Relaxed structures from a DFT study of interstitial F at the Σ5 (210)[001] symmetric tilt grain boundary in fluorite NiSi2

They can include metastable forms and reference structures, such as a clean host or a free molecule. Learned potentials proposed many of the starting structures, and made any amorphous part.

A periodic cell (FNi84Si168), relaxed in r2SCAN with the first 42 atoms held:
253
Lattice="10.7722 0 0 5.3861 12.0437 0 0 0 25.7388" pbc="T T T"
Si 12.147 4.046 0.102
Si 4.014 4.057 0.12
Ni 2.696 5.966 0.09
Si 9.455 10.068 0.102
Si 12.093 10.079 0.12
Ni 10.775 11.988 0.09
Si 9.263 4.115 0.163
Si 6.57 10.136 0.163
Si 6.797 3.93 0.279
Si 14.876 9.952 0.279
Ni 10.621 0.058 0.409
Ni 7.928 6.08 0.409
Si 1.195 1.73 1.262
Si 4.316 1.717 1.298
Si 9.155 1.817 1.287
Si 12.395 7.739 1.298
Si 6.462 7.84 1.287
Si 9.274 7.751 1.262
Ni 6.696 1.787 1.36
Ni 4.003 7.809 1.36
Ni 10.716 3.628 1.915
Ni 8.023 9.65 1.915
Ni 5.268 3.761 1.99
Ni 13.347 9.783 1.99
Si 3.988 5.501 23.761
Si 6.817 5.533 23.784
Si 9.336 5.643 23.813
Si 12.13 5.596 23.805
Si 12.068 11.523 23.761
Si 9.437 11.618 23.805
Si 14.896 11.555 23.784
Si 6.643 11.665 23.813
Ni 5.478 3.757 24.126
Ni 10.667 3.772 24.136
Ni 7.974 9.794 24.136
Ni 13.557 9.779 24.126
Si 9.615 1.795 24.716
Si 6.922 7.817 24.716
Si 6.573 1.77 24.83
Si 3.88 7.792 24.83
Si 2.765 2.062 25.245
Si 10.844 8.084 25.245
Si 12.144 5.439 2.292
Si 9.375 5.471 2.349
Si 3.985 5.64 2.275
Si 9.45 11.46 2.305
Si 12.062 11.658 2.283
Si 6.722 5.468 2.417
Si 6.679 11.489 2.355
Si 14.805 11.487 2.419
Ni 2.703 1.199 3.011
Ni 10.788 7.226 3
Ni 8.153 1.2 3.209
Ni 5.459 7.233 3.211
Si 1.34 2.995 3.634
Si 6.724 2.98 3.58
Si 9.427 9.024 3.631
Si 14.797 9.008 3.59
Si 4.02 3.009 3.683
Si 9.449 2.999 3.72
Si 6.76 9.03 3.724
Si 12.095 9.041 3.688
Ni 2.665 4.854 4.121
Ni 10.743 10.874 4.142
Ni 8.11 4.828 4.182
Ni 5.412 10.848 4.197
Si 1.392 0.566 4.828
Si 4.033 0.588 4.822
Si 9.473 6.595 4.812
Si 12.118 6.621 4.805
Si 6.747 0.553 4.868
Si 9.455 0.553 4.892
Si 4.036 6.591 4.857
Si 6.777 6.586 4.88
Ni 10.821 2.348 5.476
Ni 5.407 2.351 5.463
Ni 8.15 8.388 5.467
Ni 13.465 8.392 5.478
Si 4.051 4.188 5.94
Si 12.146 4.19 5.949
Si 6.756 4.158 5.968
Si 9.46 4.179 5.985
Si 6.772 10.2 5.998
Si 9.465 10.217 5.992
Si 12.109 10.217 5.987
Si 14.837 10.185 5.997
Ni 5.394 5.941 6.641
Ni 10.813 5.973 6.602
Ni 8.118 11.985 6.635
Ni 13.476 11.956 6.672
Si 1.37 1.709 7.23
Si 9.454 1.705 7.243
Si 6.769 7.727 7.21
Si 9.469 7.755 7.226
Si 4.097 1.72 7.26
Si 6.748 1.725 7.276
Si 4.064 7.759 7.259
Si 12.147 7.776 7.276
Ni 2.722 3.528 7.667
Ni 8.118 3.545 7.742
Ni 5.443 9.56 7.757
Ni 10.787 9.59 7.775
Si 12.219 5.349 8.33
Si 4.026 5.304 8.406
Si 6.72 5.254 8.416
Si 9.502 5.313 8.384
Si 6.778 11.356 8.421
Si 9.442 11.368 8.447
Si 12.163 11.34 8.495
Si 14.827 11.316 8.462
Ni 10.796 1.061 9.026
Ni 8.113 7.068 8.983
Ni 5.424 1.082 9.086
Ni 13.505 7.139 9.055
Si 1.429 2.874 9.489
Si 9.502 2.918 9.516
Si 6.796 8.929 9.538
Si 3.998 2.887 9.565
Si 4.079 8.959 9.63
Si 9.415 8.954 9.559
Si 12.139 8.986 9.639
Si 6.788 2.923 9.652
Ni 5.287 4.635 10.149
Ni 10.981 4.672 10.089
Ni 8.088 10.748 10.257
Ni 13.512 10.738 10.268
Si 6.581 6.489 10.563
Si 9.565 6.434 10.697
Si 6.762 0.447 10.941
Si 1.27 0.464 10.915
Si 4.13 0.474 10.911
Si 4.02 6.407 10.935
Si 12.187 6.541 10.854
Si 9.539 0.358 10.964
Ni 2.633 2.206 11.265
Ni 8.266 2.276 11.271
Ni 5.478 8.263 11.27
Ni 10.694 8.28 11.261
Si 9.581 4.219 11.818
F 7.289 5.665 11.804
Si 6.505 10.231 11.836
Si 12.314 4.212 11.927
Si 9.593 10.237 11.974
Si 5.283 3.934 12.354
Si 13.376 9.969 12.368
Ni 13.448 6.075 12.934
Ni 5.416 0.043 12.976
Si 4.082 1.939 13.008
Si 6.715 2.001 12.951
Si 4.003 7.997 12.983
Si 12.13 7.979 13.004
Si 9.627 1.879 13.051
Si 1.275 2.062 13.133
Si 6.774 8.059 13.147
Si 9.424 8.101 13.205
Ni 5.568 11.913 13.283
Ni 8.112 6.25 13.776
Ni 12.15 4.249 14.212
Si 3.742 4.302 14.17
Si 6.811 4.33 14.226
Si 9.49 4.353 14.191
Si 7.008 10.219 14.172
Ni 9.457 10.244 14.233
Si 11.867 10.337 14.188
Si 14.897 10.343 14.157
Ni 8.133 2.416 14.765
Ni 2.784 2.253 14.85
Ni 10.944 8.325 14.911
Ni 5.303 8.478 14.872
Si 4.083 0.375 15.159
Si 6.693 0.614 15.162
Si 9.473 0.572 15.234
Si 12.163 6.401 15.161
Si 3.975 6.597 15.199
Si 1.348 0.547 15.306
Si 6.635 6.659 15.402
Si 9.502 6.654 15.456
Ni 5.305 4.81 15.943
Ni 13.427 10.904 15.912
Ni 10.704 4.801 16.09
Ni 7.995 10.824 16.102
Si 1.355 3.031 16.471
Si 6.718 3.025 16.51
Si 9.437 9.067 16.492
Si 4.015 2.995 16.579
Si 9.392 3.016 16.596
Si 6.679 9.041 16.637
Si 12.16 9.065 16.613
Si 14.748 9.09 16.582
Ni 5.396 1.176 17.004
Ni 13.471 7.186 17.042
Ni 10.743 1.192 17.071
Ni 8.04 7.239 17.161
Si 4.011 5.42 17.747
Si 6.677 5.445 17.727
Si 12.106 11.471 17.721
Si 14.765 11.482 17.723
Si 12.106 5.441 17.762
Si 9.38 5.45 17.785
Si 6.684 11.475 17.783
Si 9.421 11.476 17.753
Ni 2.671 3.638 18.382
Ni 8.004 3.649 18.361
Ni 5.307 9.682 18.4
Ni 10.772 9.68 18.378
Si 1.318 1.84 18.875
Si 4.039 1.816 18.862
Si 6.687 1.809 18.866
Si 9.389 1.835 18.877
Si 4.001 7.827 18.887
Si 12.11 7.835 18.879
Si 6.686 7.87 18.932
Si 9.411 7.88 18.916
Ni 8.046 0.046 19.518
Ni 2.685 0.066 19.544
Ni 5.355 6.06 19.526
Ni 10.757 6.084 19.553
Si 6.695 4.272 20.142
Si 9.395 4.29 20.12
Si 6.713 10.319 20.134
Si 4.008 4.257 20.168
Si 12.098 4.274 20.162
Si 9.412 10.302 20.163
Si 12.096 10.285 20.174
Si 14.762 10.303 20.158
Ni 5.364 2.427 20.643
Ni 10.727 2.455 20.633
Ni 13.442 8.447 20.653
Ni 8.045 8.492 20.666
Si 1.338 0.709 21.338
Si 6.718 0.654 21.318
Si 9.39 0.668 21.306
Si 4.022 6.67 21.322
Si 6.705 6.689 21.309
Si 9.415 6.729 21.346
Si 4.001 0.681 21.372
Si 12.079 6.698 21.374
Ni 8.066 4.928 21.903
Ni 5.371 10.957 21.907
Ni 2.671 4.904 21.954
Ni 10.753 10.932 21.954
Si 6.739 3.058 22.427
Si 9.387 3.102 22.417
Si 6.69 9.13 22.428
Si 14.821 9.081 22.431
Si 4.036 3.053 22.514
Si 12.072 3.087 22.509
Si 9.387 9.114 22.522
Si 12.113 9.077 22.519
Ni 2.65 1.312 23.136
Ni 8.065 1.271 23.117
Ni 5.373 7.291 23.115
Ni 10.732 7.333 23.138

A periodic cell (FNi84Si168), relaxed in r2SCAN with the first 42 atoms held:
253
Lattice="10.7722 0 0 5.3861 12.0437 0 0 0 25.7388" pbc="T T T"
Si 12.147 4.046 0.102
Si 4.014 4.057 0.12
Ni 2.696 5.966 0.09
Si 9.455 10.068 0.102
Si 12.093 10.079 0.12
Ni 10.775 11.988 0.09
Si 9.263 4.115 0.163
Si 6.57 10.136 0.163
Si 6.797 3.93 0.279
Si 14.876 9.952 0.279
Ni 10.621 0.058 0.409
Ni 7.928 6.08 0.409
Si 1.195 1.73 1.262
Si 4.316 1.717 1.298
Si 9.155 1.817 1.287
Si 12.395 7.739 1.298
Si 6.462 7.84 1.287
Si 9.274 7.751 1.262
Ni 6.696 1.787 1.36
Ni 4.003 7.809 1.36
Ni 10.716 3.628 1.915
Ni 8.023 9.65 1.915
Ni 5.268 3.761 1.99
Ni 13.347 9.783 1.99
Si 3.988 5.501 23.761
Si 6.817 5.533 23.784
Si 9.336 5.643 23.813
Si 12.13 5.596 23.805
Si 12.068 11.523 23.761
Si 9.437 11.618 23.805
Si 14.896 11.555 23.784
Si 6.643 11.665 23.813
Ni 5.478 3.757 24.126
Ni 10.667 3.772 24.136
Ni 7.974 9.794 24.136
Ni 13.557 9.779 24.126
Si 9.615 1.795 24.716
Si 6.922 7.817 24.716
Si 6.573 1.77 24.83
Si 3.88 7.792 24.83
Si 2.765 2.062 25.245
Si 10.844 8.084 25.245
Si 12.138 5.444 2.302
Si 3.981 5.64 2.286
Si 9.442 11.467 2.306
Si 12.062 11.665 2.288
Si 6.717 5.474 2.421
Si 9.369 5.471 2.357
Si 6.678 11.494 2.357
Si 14.795 11.499 2.421
Ni 2.697 1.21 3.013
Ni 10.778 7.23 3.009
Ni 8.147 1.221 3.221
Ni 5.453 7.242 3.213
Si 6.71 2.994 3.598
Si 12.108 3.009 3.647
Si 9.424 9.037 3.633
Si 14.792 9.018 3.593
Si 4.006 3.028 3.69
Si 9.448 3.019 3.735
Si 6.749 9.046 3.721
Si 12.081 9.055 3.686
Ni 2.654 4.866 4.137
Ni 10.734 10.896 4.141
Ni 8.097 4.841 4.197
Ni 5.403 10.868 4.194
Si 1.378 0.592 4.835
Si 4.018 0.611 4.832
Si 9.458 6.611 4.826
Si 12.102 6.63 4.823
Si 6.724 0.587 4.876
Si 9.458 0.583 4.902
Si 4.023 6.607 4.86
Si 6.767 6.605 4.887
Ni 5.368 2.384 5.487
Ni 10.827 2.383 5.501
Ni 8.14 8.416 5.467
Ni 13.447 8.412 5.473
Si 4.016 4.218 5.983
Si 6.734 4.186 5.991
Si 9.444 4.201 6.009
Si 12.144 4.223 5.994
Si 6.755 10.228 5.997
Si 14.81 10.216 5.986
Si 9.448 10.254 5.991
Si 12.105 10.251 5.979
Ni 5.374 5.973 6.647
Ni 10.793 5.991 6.625
Ni 8.092 12.019 6.641
Ni 13.463 11.997 6.671
Si 6.735 7.774 7.196
Si 9.471 7.796 7.221
Si 9.438 1.741 7.253
Si 1.367 1.759 7.273
Si 4.054 1.774 7.299
Si 6.724 1.757 7.285
Si 4.029 7.778 7.26
Si 12.125 7.8 7.275
Ni 5.402 9.596 7.74
Ni 2.696 3.6 7.772
Ni 8.094 3.569 7.76
Ni 10.786 9.641 7.757
Si 6.723 5.329 8.427
Si 9.449 5.359 8.412
Si 12.108 5.372 8.436
Si 6.749 11.387 8.425
Si 9.427 11.408 8.44
Si 4.056 5.354 8.471
Si 14.802 11.347 8.463
Si 12.146 11.38 8.496
Ni 8.102 7.147 8.934
Ni 10.774 1.097 9.04
Ni 5.397 1.121 9.086
Ni 13.454 7.149 9.056
Si 6.762 8.956 9.511
Si 9.411 8.998 9.53
Si 9.434 2.916 9.557
Si 1.34 2.961 9.569
Si 4.056 8.97 9.612
Si 12.093 8.996 9.636
Si 6.755 2.949 9.657
Si 4.038 2.979 9.651
Ni 5.408 4.734 10.235
Ni 10.761 4.737 10.238
Ni 8.082 10.777 10.235
Ni 13.486 10.738 10.26
Si 6.786 6.507 10.738
Si 6.711 0.426 10.949
Si 9.492 0.393 10.932
Si 1.266 0.495 10.919
Si 4.093 0.512 10.908
Si 3.988 6.482 10.884
Si 9.28 6.491 10.891
Si 12.141 6.53 10.879
Ni 5.474 8.309 11.236
Ni 10.643 8.26 11.239
Ni 2.619 2.261 11.274
Ni 8.158 2.254 11.293
Si 6.533 10.255 11.841
Si 9.2 4.248 11.866
Si 12.247 4.235 11.965
Si 9.552 10.242 11.962
Si 13.376 9.969 12.366
Si 5.337 4.284 12.471
Si 9.6 1.881 13.033
Si 4.143 2 12.989
Si 6.648 1.983 12.987
F 5.484 5.921 12.983
Ni 13.368 6.073 12.962
Si 3.987 7.988 12.96
Si 6.906 7.963 13.026
Si 12.111 7.985 12.979
Ni 10.766 12.025 12.953
Si 1.277 2.061 13.146
Si 9.401 8.071 13.17
Ni 5.556 11.95 13.291
Ni 8.328 5.978 13.493
Si 14.948 10.294 14.129
Si 6.982 4.226 14.228
Si 9.71 4.171 14.185
Ni 12.127 4.19 14.244
Si 3.69 4.26 14.213
Si 7.016 10.199 14.158
Ni 9.451 10.208 14.233
Si 11.85 10.297 14.182
Ni 2.815 2.219 14.85
Ni 8.16 2.334 14.796
Ni 5.437 8.418 14.792
Ni 10.917 8.276 14.887
Si 4.103 0.345 15.14
Si 6.71 0.543 15.168
Si 9.5 0.511 15.235
Si 12.175 6.373 15.174
Si 4.028 6.587 15.199
Si 1.368 0.52 15.303
Si 6.797 6.57 15.274
Si 9.491 6.568 15.385
Ni 5.38 4.782 15.906
Ni 13.464 10.815 15.894
Ni 10.721 4.765 16.13
Ni 8.014 10.801 16.099
Si 1.381 2.988 16.482
Si 6.747 2.98 16.526
Si 4.048 9.014 16.525
Si 9.45 9.03 16.481
Si 4.07 2.963 16.565
Si 9.412 2.97 16.623
Si 6.713 9.002 16.613
Si 12.168 9.001 16.586
Ni 5.426 1.129 17.012
Ni 13.506 7.153 17.032
Ni 10.764 1.149 17.081
Ni 8.066 7.193 17.116
Si 4.061 5.389 17.715
Si 6.702 5.417 17.716
Si 9.437 11.443 17.748
Si 12.14 11.419 17.705
Si 14.782 11.434 17.713
Si 9.395 5.421 17.792
Si 12.14 5.416 17.768
Si 6.706 11.438 17.782
Ni 2.713 3.61 18.367
Ni 8.019 3.618 18.377
Ni 5.328 9.64 18.379
Ni 10.789 9.644 18.366
Si 1.343 1.814 18.876
Si 4.064 1.781 18.859
Si 6.704 1.777 18.873
Si 9.409 1.8 18.884
Si 4.016 7.802 18.882
Si 6.711 7.83 18.902
Si 9.424 7.847 18.893
Si 12.139 7.807 18.866
Ni 2.702 0.038 19.546
Ni 8.063 0.014 19.513
Ni 5.37 6.036 19.521
Ni 10.779 6.064 19.554
Si 6.707 4.251 20.144
Si 9.412 4.274 20.124
Si 6.721 10.295 20.124
Si 14.784 10.274 20.143
Si 4.025 4.238 20.167
Si 12.124 4.253 20.151
Si 9.431 10.277 20.155
Si 12.103 10.264 20.169
Ni 5.376 2.405 20.647
Ni 10.748 2.44 20.632
Ni 8.057 8.468 20.647
Ni 13.453 8.431 20.651
Si 6.731 0.633 21.312
Si 1.353 0.691 21.337
Si 9.401 0.653 21.301
Si 4.035 6.656 21.314
Si 6.711 6.676 21.304
Si 9.43 6.714 21.342
Si 4.007 0.666 21.373
Si 12.087 6.688 21.376
Ni 8.074 4.918 21.905
Ni 5.38 10.942 21.903
Ni 2.679 4.895 21.952
Ni 10.759 10.919 21.955
Si 6.744 3.051 22.429
Si 9.399 3.091 22.413
Si 6.703 9.117 22.417
Si 14.823 9.075 22.43
Si 4.044 3.044 22.512
Si 12.078 3.081 22.511
Si 9.388 9.105 22.516
Si 12.121 9.067 22.514
Ni 2.655 1.308 23.137
Ni 8.071 1.266 23.112
Ni 5.377 7.288 23.113
Ni 10.734 7.33 23.139

A periodic cell (FNi84Si168), relaxed in r2SCAN with the first 42 atoms held:
253
Lattice="10.7722 0 0 5.3861 12.0437 0 0 0 25.7388" pbc="T T T"
Si 12.147 4.046 0.102
Si 4.014 4.057 0.12
Ni 2.696 5.966 0.09
Si 9.455 10.068 0.102
Si 12.093 10.079 0.12
Ni 10.775 11.988 0.09
Si 9.263 4.115 0.163
Si 6.57 10.136 0.163
Si 6.797 3.93 0.279
Si 14.876 9.952 0.279
Ni 10.621 0.058 0.409
Ni 7.928 6.08 0.409
Si 1.195 1.73 1.262
Si 4.316 1.717 1.298
Si 9.155 1.817 1.287
Si 12.395 7.739 1.298
Si 6.462 7.84 1.287
Si 9.274 7.751 1.262
Ni 6.696 1.787 1.36
Ni 4.003 7.809 1.36
Ni 10.716 3.628 1.915
Ni 8.023 9.65 1.915
Ni 5.268 3.761 1.99
Ni 13.347 9.783 1.99
Si 3.988 5.501 23.761
Si 6.817 5.533 23.784
Si 9.336 5.643 23.813
Si 12.13 5.596 23.805
Si 12.068 11.523 23.761
Si 9.437 11.618 23.805
Si 14.896 11.555 23.784
Si 6.643 11.665 23.813
Ni 5.478 3.757 24.126
Ni 10.667 3.772 24.136
Ni 7.974 9.794 24.136
Ni 13.557 9.779 24.126
Si 9.615 1.795 24.716
Si 6.922 7.817 24.716
Si 6.573 1.77 24.83
Si 3.88 7.792 24.83
Si 2.765 2.062 25.245
Si 10.844 8.084 25.245
Si 12.142 5.437 2.305
Si 3.985 5.638 2.285
Si 6.679 11.492 2.346
Si 9.449 11.46 2.295
Si 12.06 11.658 2.278
Si 6.723 5.468 2.418
Si 9.372 5.466 2.355
Si 14.8 11.491 2.414
Ni 2.707 1.198 3.012
Ni 10.782 7.221 3.007
Ni 8.145 1.209 3.211
Ni 5.462 7.228 3.213
Si 1.351 3.005 3.62
Si 6.712 2.983 3.593
Si 4.026 9.002 3.582
Si 9.419 9.016 3.636
Si 4.013 3.017 3.689
Si 9.447 3.009 3.711
Si 6.761 9.024 3.724
Si 12.094 9.033 3.683
Ni 2.663 4.854 4.142
Ni 10.736 10.871 4.126
Ni 8.1 4.824 4.191
Ni 5.412 10.85 4.179
Si 1.392 0.564 4.826
Si 4.032 0.586 4.824
Si 9.466 6.587 4.821
Si 12.107 6.611 4.819
Si 6.72 0.563 4.856
Si 9.464 0.562 4.876
Si 4.048 6.58 4.866
Si 6.77 6.58 4.893
Ni 10.842 2.374 5.438
Ni 5.375 2.364 5.483
Ni 8.14 8.373 5.486
Ni 13.472 8.377 5.47
Si 4.031 4.197 5.985
Si 6.749 4.162 5.986
Si 9.456 4.173 5.989
Si 12.155 4.195 5.987
Si 6.764 10.193 5.979
Si 9.462 10.21 5.975
Si 12.112 10.209 5.953
Si 14.829 10.181 5.965
Ni 10.796 5.961 6.624
Ni 8.113 11.971 6.639
Ni 13.458 11.958 6.64
Ni 5.4 5.938 6.66
Si 1.397 1.744 7.186
Si 9.448 1.717 7.167
Si 9.455 7.74 7.244
Si 4.062 1.734 7.285
Si 6.735 1.721 7.266
Si 4.059 7.741 7.263
Si 6.759 7.732 7.251
Si 12.162 7.743 7.263
Ni 8.119 3.53 7.748
Ni 5.423 9.566 7.732
Ni 10.806 9.564 7.722
Ni 2.71 3.567 7.772
Si 6.741 5.284 8.448
Si 9.464 5.327 8.407
Si 12.127 5.343 8.422
Si 6.79 11.293 8.412
Si 9.474 11.337 8.411
Si 14.816 11.29 8.387
Si 4.091 5.305 8.48
Si 12.134 11.326 8.451
Ni 10.804 1.074 8.896
Ni 8.096 7.078 9.024
Ni 5.402 1.082 9.074
Ni 13.503 7.086 9.059
Si 1.332 2.924 9.542
Si 9.493 2.905 9.511
Si 9.472 8.912 9.516
Si 4.029 2.934 9.645
Si 6.78 2.896 9.624
Si 4.097 8.921 9.624
Si 6.756 8.911 9.574
Si 12.15 8.937 9.573
Ni 10.793 4.718 10.243
Ni 13.482 10.699 10.207
Ni 5.433 4.665 10.262
Ni 8.185 10.69 10.256
Si 1.457 0.447 10.585
Si 9.369 0.455 10.574
Si 6.729 0.401 10.931
Si 4.12 0.51 10.901
Si 3.973 6.326 10.946
Si 9.386 6.499 10.872
Si 12.21 6.48 10.888
Si 6.901 6.279 10.956
Ni 5.452 8.056 11.201
Ni 10.775 8.235 11.236
Ni 2.564 2.206 11.276
Ni 8.218 2.212 11.257
F 5.416 11.763 11.502
Si 9.213 4.213 11.829
Si 9.973 10.285 11.887
Si 12.265 4.203 11.977
Si 7.658 9.861 12.327
Si 5.317 3.934 12.369
Si 13.487 9.976 12.353
Si 4.012 7.954 12.939
Ni 5.45 0.103 13.009
Si 4.051 1.961 13.001
Si 6.745 2.008 12.978
Ni 13.461 6.031 12.984
Si 6.816 7.767 12.98
Si 12.196 7.972 12.993
Si 9.456 1.972 13.141
Si 9.41 8.058 13.093
Si 1.349 2.086 13.248
Ni 8.262 5.954 13.306
Ni 10.788 0.267 13.829
Si 9.727 4.186 14.15
Ni 9.454 10.252 14.132
Ni 12.149 4.211 14.238
Si 3.806 4.323 14.191
Si 6.824 4.345 14.166
Si 11.871 10.32 14.153
Si 14.92 10.404 14.192
Si 6.679 10.436 14.303
Ni 10.896 8.292 14.832
Ni 5.417 8.427 14.753
Ni 2.898 2.318 14.922
Ni 8.019 2.491 14.871
Si 4.097 0.369 15.155
Si 6.687 0.595 15.192
Si 12.164 6.396 15.152
Si 3.993 6.638 15.179
Si 6.79 6.617 15.252
Si 9.45 6.582 15.303
Si 9.311 0.665 15.434
Si 1.466 0.655 15.482
Ni 5.358 4.903 15.919
Ni 13.406 10.845 15.928
Ni 10.695 4.808 16.099
Ni 8.031 10.825 16.099
Si 1.374 3.06 16.499
Si 14.794 9.047 16.506
Si 9.457 9.063 16.455
Si 9.385 3.034 16.643
Si 4.099 3.058 16.626
Si 6.677 3.081 16.58
Si 6.708 9.037 16.573
Si 12.11 9.033 16.575
Ni 5.402 1.167 17.034
Ni 13.467 7.202 17.009
Ni 8.067 7.23 17.064
Ni 10.75 1.228 17.164
Si 4.033 5.46 17.726
Si 6.699 5.472 17.727
Si 12.102 11.447 17.738
Si 14.772 11.472 17.727
Si 9.382 5.458 17.777
Si 12.116 5.458 17.756
Si 6.702 11.48 17.794
Si 9.428 11.47 17.767
Ni 5.324 9.67 18.344
Ni 2.7 3.666 18.384
Ni 8.006 3.664 18.401
Ni 10.764 9.667 18.375
Si 4.041 1.817 18.879
Si 6.701 1.809 18.888
Si 1.342 1.865 18.925
Si 9.386 1.853 18.934
Si 4.002 7.836 18.863
Si 12.119 7.841 18.864
Si 6.707 7.86 18.875
Si 9.408 7.872 18.872
Ni 8.057 0.04 19.52
Ni 5.362 6.073 19.519
Ni 10.763 6.09 19.542
Ni 2.689 0.068 19.558
Si 9.408 4.3 20.138
Si 6.71 10.314 20.115
Si 14.782 10.293 20.136
Si 4.025 4.269 20.179
Si 6.688 4.283 20.16
Si 12.107 4.285 20.166
Si 9.414 10.299 20.159
Si 12.096 10.282 20.168
Ni 13.45 8.45 20.639
Ni 8.043 8.481 20.63
Ni 5.368 2.427 20.655
Ni 10.742 2.473 20.668
Si 6.72 0.648 21.319
Si 1.34 0.71 21.348
Si 9.402 0.669 21.309
Si 4.029 6.677 21.318
Si 6.703 6.695 21.308
Si 9.419 6.732 21.338
Si 4.006 0.68 21.379
Si 12.083 6.705 21.37
Ni 8.066 4.937 21.91
Ni 5.376 10.949 21.897
Ni 2.675 4.912 21.955
Ni 10.754 10.926 21.953
Si 6.745 3.06 22.433
Si 9.384 3.109 22.428
Si 6.697 9.123 22.415
Si 14.821 9.082 22.427
Si 4.036 3.055 22.518
Si 12.083 3.094 22.525
Si 9.383 9.111 22.51
Si 12.119 9.076 22.512
Ni 2.654 1.311 23.141
Ni 8.068 1.269 23.114
Ni 5.374 7.293 23.117
Ni 10.732 7.334 23.135
